Relaxed structures from a DFT study of Zr(NEtMe)4 adsorbed on hydroxylated monoclinic ZrO2(-111), with 4.5 bridging OH per nm²

They can include metastable forms and reference structures, such as a clean host or a free molecule. Learned potentials proposed many of the starting structures, and made any amorphous part.

A slab (C12H44N4O78Zr37), relaxed in r2SCAN+rVV10 with the first 45 atoms held:
175
Lattice="11.9703 0 0 -4.9808 11.1149 0 0 0 34" pbc="T T F"
H 0.136 2.003 5.001
H 6.455 5.707 5.001
H 0.808 9.414 5
H 7.439 2.711 5.131
H 1.79 6.416 5.131
H -3.862 10.115 5.135
O -0.314 2.757 5.399
O 6.005 6.461 5.4
O 0.357 10.167 5.4
O 7.946 3.331 5.665
O 2.297 7.037 5.664
O -3.355 10.739 5.665
O 10.665 0.424 6.316
O 5.014 4.129 6.315
O -0.636 7.834 6.316
O 4.149 0.677 6.63
O 8.146 0.699 6.563
Zr 9.684 2.355 6.648
O -1.501 4.382 6.631
O 2.496 4.404 6.561
Zr 4.033 6.059 6.648
O -3.155 8.109 6.562
O 4.819 8.087 6.63
Zr -1.617 9.764 6.647
Zr 3.741 2.632 7.046
Zr -1.91 6.337 7.046
Zr 4.411 10.042 7.046
Zr 6.226 0.108 7.101
Zr 0.575 3.813 7.1
Zr 6.894 7.518 7.101
O 1.75 2.014 7.175
O 8.07 5.719 7.178
O 2.42 9.424 7.178
Zr 0.501 0.4 7.405
Zr 6.821 4.106 7.405
Zr 1.17 7.811 7.405
O 5.89 2.14 7.743
O 0.24 5.845 7.743
O 6.559 9.55 7.743
O -0.659 2.231 8.026
O 5.661 5.936 8.027
O 0.011 9.641 8.027
O 8.57 3.07 8.241
O 2.919 6.775 8.241
O -2.731 10.48 8.24
O 3.8 3.02 8.971
O -1.86 6.706 8.988
O 4.47 10.426 9.001
O 6.695 0.188 9.319
O 1.018 3.9 9.306
O 7.354 7.602 9.337
O 0.24 0.316 9.548
O 6.568 4.017 9.546
O 0.916 7.733 9.544
Zr 5.57 2.021 9.832
Zr -0.093 5.738 9.837
Zr 6.209 9.461 9.895
O 4.248 0.465 10.003
O 4.913 7.875 10.013
O -1.404 4.167 10.062
Zr -0.281 2.338 10.182
Zr 6.041 6.042 10.163
Zr 0.396 9.755 10.16
Zr -2.678 10.964 10.245
Zr 8.624 3.536 10.276
Zr 2.971 7.265 10.257
O 9.744 1.728 10.424
O 4.092 5.435 10.406
O -1.562 9.136 10.398
Zr 2.77 3.875 10.548
Zr 8.467 0.14 10.619
Zr -2.877 7.575 10.583
O 1.782 1.883 10.849
O 8.112 5.549 10.903
O 2.463 9.294 10.898
O 7.302 1.981 11.1
O 1.64 5.698 11.092
O -3.991 9.415 11.126
O 4.516 2.892 11.392
O -1.103 6.61 11.427
O 5.233 10.312 11.506
O -0.252 2.755 12.233
O 6.092 6.544 12.183
O 0.442 10.223 12.175
O 3.326 7.323 12.377
O -2.313 11.074 12.382
O 8.981 3.583 12.518
O 8.169 0.103 12.749
O 2.441 3.762 12.652
O -3.221 7.455 12.681
Zr 1.537 1.764 12.978
Zr 7.835 5.47 13.016
Zr 2.17 9.188 13.016
O 6.537 3.9 13.213
O 0.258 0.183 13.336
Zr 7.684 2.075 13.304
Zr 4.548 3.267 13.322
Zr 2.133 5.793 13.309
O 0.937 7.587 13.267
Zr -3.537 9.499 13.309
Zr -1.058 6.978 13.358
Zr 5.26 10.688 13.595
O 5.756 1.487 13.664
O 4.173 5.225 13.8
Zr 4.97 7.239 13.761
O -1.467 8.917 13.76
Zr -0.672 10.963 13.778
Zr -1.241 3.621 13.897
O 0.193 5.21 13.861
O 6.519 8.891 13.858
O 3.981 9.117 14.011
O 3.308 1.78 14.12
O -2.326 5.458 14.052
O 9.732 1.596 14.265
O 0.556 2.611 14.676
O 1.103 10.046 14.718
O 6.708 6.247 14.762
O 2.968 6.834 15.035
O -2.542 10.559 15.022
H 1.074 3.195 15.235
O 7.891 2.855 15.313
H 7.216 6.889 15.271
H 1.631 10.651 15.293
H 2.038 0.236 15.395
H 2.484 7.577 15.413
H 7.19 3.424 15.643
H -0.058 0.854 15.892
H 5.822 2.01 15.927
H 5.548 8.619 16.014
H 8.628 4.82 16.137
H 7.34 10.264 16.102
N 5.263 10.688 16.06
N -1.555 3.644 16.318
H -1.892 5.748 16.448
H 3.921 9.133 16.426
C 6.641 11.051 16.41
Zr 9.188 1.537 16.477
H 5.084 0.594 16.65
H 0.281 4.682 16.559
C 4.971 9.354 16.604
C 9.566 4.804 16.679
N 7.201 0.673 16.798
C 5.902 1.328 16.767
H 1.157 2.286 16.877
C -0.316 3.937 17.114
H 1.63 9.805 17.225
H 11.77 0.083 17.485
C 0.602 2.836 17.633
H 5.678 1.878 17.692
C 2.147 10.643 17.725
H 9.358 4.823 17.754
H 3.158 10.309 17.931
H -0.637 4.468 18.019
H 8.082 3.005 18.058
C 5.324 9.088 18.063
H 0.047 2.117 18.226
H 6.402 9.104 18.235
H 1.333 3.312 18.291
H 4.962 8.093 18.333
N 9.545 1.539 18.536
H 4.867 9.809 18.739
C 8.647 2.61 18.922
H 0.379 11.055 18.95
C 1.447 10.871 19.064
H 11.107 0.406 19.302
H 9.186 3.468 19.35
H 6.864 0.589 19.614
H 7.876 2.3 19.637
C 10.357 1.116 19.656
H 1.559 9.973 19.677
H 10.916 1.979 20.062
H 4.028 10.728 20.473
C 9.587 0.475 20.81
H 8.896 1.179 21.276
H 10.284 0.141 21.581

A slab (C12H44N4O78Zr37), relaxed in r2SCAN+rVV10 with the first 45 atoms held:
175
Lattice="11.9703 0 0 -4.9808 11.1149 0 0 0 34" pbc="T T F"
H 0.136 2.003 5.001
H 6.455 5.707 5.001
H 0.808 9.414 5
H 7.439 2.711 5.131
H 1.79 6.416 5.131
H -3.862 10.115 5.135
O -0.314 2.757 5.399
O 6.005 6.461 5.4
O 0.357 10.167 5.4
O 7.946 3.331 5.665
O 2.297 7.037 5.664
O -3.355 10.739 5.665
O 10.665 0.424 6.316
O 5.014 4.129 6.315
O -0.636 7.834 6.316
O 4.149 0.677 6.63
O 8.146 0.699 6.563
Zr 9.684 2.355 6.648
O -1.501 4.382 6.631
O 2.496 4.404 6.561
Zr 4.033 6.059 6.648
O -3.155 8.109 6.562
O 4.819 8.087 6.63
Zr -1.617 9.764 6.647
Zr 3.741 2.632 7.046
Zr -1.91 6.337 7.046
Zr 4.411 10.042 7.046
Zr 6.226 0.108 7.101
Zr 0.575 3.813 7.1
Zr 6.894 7.518 7.101
O 1.75 2.014 7.175
O 8.07 5.719 7.178
O 2.42 9.424 7.178
Zr 0.501 0.4 7.405
Zr 6.821 4.106 7.405
Zr 1.17 7.811 7.405
O 5.89 2.14 7.743
O 0.24 5.845 7.743
O 6.559 9.55 7.743
O -0.659 2.231 8.026
O 5.661 5.936 8.027
O 0.011 9.641 8.027
O 8.57 3.07 8.241
O 2.919 6.775 8.241
O -2.731 10.48 8.24
O 3.792 3.006 8.976
O -1.864 6.687 8.99
O 4.463 10.43 9.003
O 6.692 0.18 9.316
O 1.019 3.898 9.307
O 7.351 7.591 9.341
O 0.242 0.319 9.543
O 6.569 4.014 9.542
O 0.921 7.734 9.545
Zr 5.577 2.018 9.839
Zr -0.094 5.732 9.838
Zr 6.198 9.467 9.9
O 4.255 0.467 10.037
O 4.918 7.876 10.036
O -1.401 4.164 10.105
Zr -0.269 2.334 10.173
Zr 6.044 6.031 10.159
Zr 0.399 9.752 10.161
Zr -2.677 10.961 10.233
Zr 8.613 3.514 10.288
Zr 2.972 7.266 10.252
O 9.754 1.73 10.426
O 4.082 5.443 10.381
O -1.57 9.133 10.384
Zr 8.468 0.152 10.635
Zr 2.777 3.873 10.557
Zr -2.88 7.569 10.581
O 1.796 1.872 10.854
O 8.111 5.519 10.927
O 2.466 9.303 10.913
O 7.298 1.972 11.098
O 1.645 5.697 11.094
O -3.993 9.422 11.109
O 4.554 2.961 11.391
O -1.087 6.637 11.419
O 5.231 10.334 11.507
O -0.209 2.729 12.225
O 6.074 6.454 12.187
O 0.422 10.152 12.184
O 3.309 7.33 12.374
O -2.335 11.071 12.377
O 8.931 3.543 12.569
O 2.429 3.732 12.666
O -3.237 7.451 12.662
O 8.193 0.105 12.787
Zr 1.535 1.735 12.988
Zr 7.802 5.449 13.045
Zr 2.163 9.176 13.024
Zr 4.55 3.243 13.335
Zr 2.142 5.785 13.297
Zr -1.06 6.984 13.35
Zr -3.568 9.481 13.285
O 0.243 0.174 13.365
O 0.946 7.586 13.356
O 5.665 1.419 13.505
Zr 7.66 2.007 13.46
O 6.573 3.842 13.492
Zr 5.257 10.695 13.617
O 0.196 5.176 13.744
O 6.475 8.87 13.72
Zr -1.265 3.644 13.79
O 4.17 5.215 13.755
Zr 4.96 7.237 13.753
O -1.489 8.913 13.763
Zr -0.711 10.945 13.758
O -2.341 5.492 14.031
O 3.976 9.105 14.034
O 3.284 1.78 14.146
O 9.88 1.674 14.345
O 1.081 10.084 14.748
O 0.48 2.488 14.806
O 6.699 6.314 14.757
O 3.011 6.802 15.041
O -2.64 10.54 14.999
H 1.624 10.779 15.158
H 1.102 3.072 15.253
H 7.206 6.946 15.276
H 1.885 0.156 15.441
H 2.538 7.545 15.433
O 7.426 1.672 15.467
H 6.526 1.813 15.775
H 8.425 3.674 16
H 7.347 9.683 16.015
N -1.434 3.848 16.082
H 3.626 9.501 16.084
N 5.438 10.589 16.076
H 0.514 4.657 16.187
H 9.025 5.323 16.245
H 5.995 8.549 16.187
H -0.769 5.824 16.301
Zr 10.977 1.627 16.501
C 9.194 4.271 16.495
C 6.374 9.541 16.48
H 8.464 0.047 16.602
H 2.89 1.783 16.648
C -0.47 4.814 16.635
C 4.114 10.275 16.686
H 1.88 3.214 16.86
C 2.098 2.222 17.267
H -2.898 9.922 17.325
N 0.906 1.389 17.375
H 8.111 1.967 17.493
H 9.056 4.144 17.566
H 6.526 9.498 17.561
C 4.137 9.774 18.127
H -1.786 11.006 18.147
C -0.313 4.835 18.151
H 4.534 8.761 18.199
C -2.756 10.511 18.228
H 2.519 2.408 18.264
C 1.104 0.409 18.448
N 10.01 1.822 18.353
H 0.379 5.634 18.428
C 8.546 1.827 18.483
H 0.09 3.892 18.52
H 3.111 9.742 18.5
H -4.819 11.002 18.63
H -1.259 5.02 18.661
H 8.207 0.84 18.829
H 4.719 10.425 18.782
H -2.708 9.836 19.086
H 6.852 2.868 19.293
H 8.308 3.861 19.299
H 1.334 0.944 19.383
C 7.933 2.846 19.448
H -0.268 1.991 19.584
C 10.623 1.952 19.661
H 10.308 2.869 20.173
H 10.356 1.11 20.321
H 8.107 2.579 20.491

A slab (C12H44N4O78Zr37), relaxed in r2SCAN+rVV10 with the first 45 atoms held:
175
Lattice="11.9703 0 0 -4.9808 11.1149 0 0 0 34" pbc="T T F"
H 0.136 2.003 5.001
H 6.455 5.707 5.001
H 0.808 9.414 5
H 7.439 2.711 5.131
H 1.79 6.416 5.131
H -3.862 10.115 5.135
O -0.314 2.757 5.399
O 6.005 6.461 5.4
O 0.357 10.167 5.4
O 7.946 3.331 5.665
O 2.297 7.037 5.664
O -3.355 10.739 5.665
O 10.665 0.424 6.316
O 5.014 4.129 6.315
O -0.636 7.834 6.316
O 4.149 0.677 6.63
O 8.146 0.699 6.563
Zr 9.684 2.355 6.648
O -1.501 4.382 6.631
O 2.496 4.404 6.561
Zr 4.033 6.059 6.648
O -3.155 8.109 6.562
O 4.819 8.087 6.63
Zr -1.617 9.764 6.647
Zr 3.741 2.632 7.046
Zr -1.91 6.337 7.046
Zr 4.411 10.042 7.046
Zr 6.226 0.108 7.101
Zr 0.575 3.813 7.1
Zr 6.894 7.518 7.101
O 1.75 2.014 7.175
O 8.07 5.719 7.178
O 2.42 9.424 7.178
Zr 0.501 0.4 7.405
Zr 6.821 4.106 7.405
Zr 1.17 7.811 7.405
O 5.89 2.14 7.743
O 0.24 5.845 7.743
O 6.559 9.55 7.743
O -0.659 2.231 8.026
O 5.661 5.936 8.027
O 0.011 9.641 8.027
O 8.57 3.07 8.241
O 2.919 6.775 8.241
O -2.731 10.48 8.24
O 3.802 3.011 8.991
O -1.857 6.715 8.989
O 4.477 10.42 8.984
O 6.683 0.199 9.312
O 1.034 3.908 9.316
O 7.352 7.598 9.321
O 0.234 0.309 9.547
O 6.573 4.022 9.546
O 0.904 7.72 9.542
Zr 5.545 2.035 9.834
Zr -0.089 5.74 9.847
Zr 6.235 9.436 9.855
O 4.246 0.468 10.021
O -1.406 4.172 10.006
O 4.916 7.873 10.021
Zr -0.263 2.333 10.167
Zr 6.035 6.039 10.175
Zr 0.378 9.747 10.165
Zr 8.643 3.574 10.271
Zr 2.967 7.255 10.257
Zr -2.69 10.979 10.275
O 4.087 5.431 10.409
O -1.562 9.136 10.421
Zr 8.436 0.138 10.548
O 9.739 1.729 10.452
Zr 2.77 3.857 10.595
Zr -2.879 7.569 10.588
O 1.797 1.88 10.854
O 8.095 5.573 10.91
O 2.437 9.279 10.87
O 7.298 1.997 11.099
O 1.65 5.7 11.114
O -4.005 9.401 11.104
O -1.122 6.592 11.444
O 4.592 2.924 11.457
O 5.195 10.285 11.453
O -0.211 2.847 12.151
O 6.076 6.501 12.208
O 0.436 10.236 12.191
O 3.334 7.365 12.394
O -2.322 11.056 12.404
O 8.96 3.663 12.475
O 8.101 0.037 12.64
O 2.462 3.761 12.684
O -3.222 7.475 12.692
Zr 2.176 9.183 13.015
Zr 1.489 1.815 13.084
Zr 7.841 5.484 13.064
O 0.2 0.167 13.178
Zr 7.722 2.043 13.175
Zr 2.125 5.796 13.323
O 0.924 7.6 13.258
Zr -3.578 9.51 13.318
Zr 4.603 3.258 13.409
Zr -1.081 6.986 13.383
Zr 5.222 10.723 13.399
O 6.635 3.855 13.505
O 5.842 1.452 13.815
O 0.187 5.243 13.818
O 4.182 5.225 13.818
Zr 4.96 7.264 13.788
O -1.487 8.936 13.838
Zr -0.698 10.946 13.774
Zr -1.161 3.565 13.859
O 6.463 8.93 13.859
O 9.597 1.607 14.014
O 3.358 1.762 14.126
O 3.972 9.197 14.109
O -2.365 5.503 14.155
O 0.427 2.509 14.616
O 6.688 6.342 14.774
O 1.058 9.976 14.764
O 2.995 6.871 15.033
O -2.751 10.573 15.028
H 7.197 6.991 15.271
H 1.573 10.627 15.254
H 1.77 0.218 15.404
H 2.541 7.633 15.412
H 11.189 0.736 15.939
H 8.755 0.059 16.02
O -1.566 3.785 15.992
H 9.814 4.55 15.963
H 6.014 10.091 16.131
H 0.582 2.703 16.206
H 0.658 4.902 16.582
C 5.841 11.06 16.61
H 2.308 4.276 16.655
H 8.253 5.97 16.743
H 7.17 1.668 16.761
H 2.598 1.95 16.829
C 9.354 0.15 16.945
H -3.016 7.573 17.072
N 0.777 2.91 17.222
C 1.335 4.277 17.162
H -1.277 5.91 17.448
H 1.351 0.925 17.533
C 8.665 6.617 17.52
H 6.455 11.061 17.517
N 9.115 1.431 17.555
C 1.81 1.915 17.595
H 4.026 10.444 17.599
C 7.702 1.679 17.73
Zr 10.523 2.87 17.997
H 7.523 2.656 18.183
H 1.465 4.705 18.156
C -2.098 5.943 18.172
H 7.873 6.811 18.246
H 7.226 0.918 18.369
N 9.61 4.597 18.649
C 2.414 2.1 18.972
H -1.742 6.571 19.007
H 3.155 1.319 19.148
H 2.922 3.061 19.067
H 10.264 0.256 19.528
H 7.692 4.848 19.539
H 1.646 2.029 19.741
C 8.723 4.569 19.796
N -0.939 2.181 19.934
H 8.697 3.565 20.227
H 0.979 4.249 20.153
C 10.763 0.806 20.326
H -0.638 4.918 20.392
H 11.689 0.268 20.592
H 9.062 5.26 20.584
C 0.124 4.275 20.83
C -0.404 2.876 21.094
H 10.111 0.763 21.213
H 0.407 2.276 21.544
H 0.459 4.728 21.765
H -1.183 2.926 21.876

The free adsorbate (C12H32N4Zr), relaxed in r2SCAN+rVV10:
49
C12H32N4Zr
Zr -0.061 0.213 -0.263
C -4.211 0.704 0.367
C -3.124 -0.365 0.446
N -2.065 -0.205 -0.532
C -2.476 -0.51 -1.889
H -3.777 1.698 0.498
H -4.724 0.684 -0.596
H -4.962 0.549 1.145
H -3.588 -1.359 0.335
H -2.677 -0.346 1.445
H -1.609 -0.494 -2.561
H -2.924 -1.512 -1.963
H -3.203 0.208 -2.293
C 0.972 -1.588 3.483
C 1.474 -0.55 2.482
N 0.423 0.099 1.73
C -0.365 1.04 2.499
H 0.404 -2.366 2.969
H 0.324 -1.137 4.236
H 1.808 -2.058 4.005
H 2.073 0.207 3.018
H 2.15 -1.034 1.771
H -0.994 0.564 3.264
H -1.051 1.596 1.841
H 0.266 1.79 3.003
C 1.686 -3.454 -0.506
C 0.633 -2.528 -1.107
N 1.073 -1.154 -1.3
C 2.089 -1.004 -2.316
H 2.026 -3.072 0.459
H 2.554 -3.546 -1.159
H 1.276 -4.455 -0.355
H 0.282 -2.952 -2.064
H -0.246 -2.52 -0.443
H 2.265 0.056 -2.511
H 1.783 -1.473 -3.265
H 3.05 -1.452 -2.029
C 2.55 2.238 0.112
C 1.562 2.881 -0.846
N 0.39 2.064 -1.082
C -0.514 2.709 -2.015
H 2.864 1.253 -0.247
H 2.112 2.108 1.104
H 3.444 2.855 0.211
H 2.066 3.081 -1.807
H 1.267 3.87 -0.455
H -0.027 2.898 -2.984
H -0.869 3.679 -1.637
H -1.395 2.09 -2.198
